Relaxed structures: Fd-3m Lu2Ti2O7(110) on Fm-3m HfO2(110)

1 cell of Lu2Ti2O7(110) on 4 of HfO2(110), with [1-10] along [1-10]; the film is strained by +1.4% and +1.4% in the plane and −0.8% along its normal. The learned potential PET-MAD placed the film on the substrate, for up to three pairs of terminations. DFT then relaxed up to 6 Å on each side of the interface, with the rest of the substrate held and the rest of the film rigid, and the same atoms of each slab alone.

The strained slab of Fd-3m Lu2Ti2O7(110) alone (24 Lu, 84 O and 24 Ti atoms), relaxed in r2SCAN+rVV10:
132
Lattice="7.1247 0 0 0 10.0759 0 0 0 34.56" pbc="T T F"
O 3.749 3.743 6.703
O 6.926 3.747 6.702
Lu 1.782 2.275 7.03
Ti 5.34 2.773 6.951
O 3.906 1.261 7.157
O 6.776 1.264 7.158
O 1.779 0.338 8.168
O 1.777 6.286 8.455
O 5.342 9.312 8.495
Ti 3.638 0.108 8.587
Ti 7.044 0.11 8.587
O 5.34 3.253 8.675
O 1.777 3.46 8.687
Lu 3.574 4.854 8.657
Lu 7.104 4.854 8.657
O 5.339 6.024 8.661
O 0.291 8.632 9.815
O 3.266 8.629 9.809
Ti 1.779 7.34 9.965
Lu 5.342 7.639 9.973
O 3.724 1.187 10.05
O 6.957 1.189 10.051
Ti 5.341 2.484 10.468
Lu 1.778 2.563 10.567
O 0.354 6.169 10.621
O 3.199 6.168 10.622
O 3.873 3.658 10.664
O 6.806 3.658 10.665
O 5.337 1.539 12.032
O 1.781 8.325 12.015
O 5.341 8.681 11.977
O 1.778 1.1 12.118
O 1.778 4.083 12.105
Ti 3.572 5.03 12.077
Ti 7.111 5.031 12.078
O 5.34 5.708 12.129
Lu 0.079 9.829 12.054
Lu 3.484 9.837 12.06
O 3.854 3.7 13.512
O 6.829 3.701 13.513
O 0.287 6.227 13.511
O 3.266 6.223 13.513
Lu 1.777 2.447 13.792
Ti 5.341 2.443 13.793
Ti 1.78 7.48 13.796
Lu 5.34 7.478 13.794
O 3.846 1.19 14.076
O 6.83 1.186 14.075
O 0.294 8.737 14.078
O 3.267 8.738 14.077
O 1.779 0.725 15.539
O 5.342 3.244 15.538
O 1.777 3.716 15.538
Lu 3.562 4.957 15.539
Lu 7.122 4.964 15.539
O 5.341 6.207 15.537
O 1.777 6.675 15.537
O 5.341 9.201 15.534
Ti 3.559 10.002 15.537
Ti 7.123 10 15.537
O 3.849 1.189 16.998
O 6.828 1.185 17
O 0.291 8.738 16.999
O 3.267 8.739 16.999
Lu 1.778 2.44 17.28
Ti 5.342 2.442 17.283
Ti 1.778 7.481 17.279
Lu 5.34 7.484 17.278
O 3.856 3.699 17.564
O 6.829 3.7 17.563
O 0.284 6.228 17.562
O 3.267 6.224 17.561
O 1.779 1.169 19.023
O 5.34 1.637 19.023
O 1.778 4.163 19.02
Ti 3.561 4.962 19.023
Ti 7.121 4.964 19.023
O 5.341 5.762 19.026
O 1.78 8.282 19.024
O 5.34 8.754 19.025
Lu -0.001 9.995 19.025
Lu 3.56 10.002 19.025
O 3.854 3.7 20.485
O 6.829 3.701 20.485
O 0.287 6.227 20.484
O 3.266 6.223 20.486
Lu 1.777 2.447 20.765
Ti 5.341 2.443 20.765
Ti 1.78 7.48 20.769
Lu 5.34 7.478 20.766
O 3.846 1.19 21.048
O 6.83 1.186 21.047
O 3.267 8.738 21.049
O 0.294 8.737 21.05
O 1.78 0.655 22.447
Lu 3.633 4.8 22.53
Lu 7.059 4.815 22.52
O 5.341 6.147 22.468
O 1.771 6.581 22.547
O 5.341 9.15 22.468
Ti 0.017 10.073 22.493
Ti 3.55 10.074 22.494
O 5.343 3.269 22.562
O 1.778 3.633 22.611
O 0.321 8.688 23.9
O 3.232 8.689 23.895
O 3.911 1.133 23.956
O 6.763 1.13 23.953
Lu 5.342 7.622 24.015
Ti 1.779 7.519 24.118
Ti 5.344 2.314 24.614
Lu 1.782 2.6 24.631
O 0.174 6.223 24.568
O 3.377 6.225 24.565
O 3.869 3.598 24.789
O 6.816 3.592 24.801
O 1.78 8.285 25.929
O 5.336 8.508 25.912
O 1.776 1.012 25.99
Ti 0.073 5.142 26.028
Ti 3.483 5.146 26.026
Lu 0.007 9.912 25.968
Lu 3.545 9.914 25.969
O 5.339 1.287 26.144
O 1.781 4.268 26.132
O 5.342 5.337 26.458
O 0.372 6.277 27.468
O 3.188 6.281 27.467
Lu 5.343 7.335 27.595
Ti 1.779 7.793 27.65
O 0.179 8.766 27.927
O 3.371 8.774 27.933
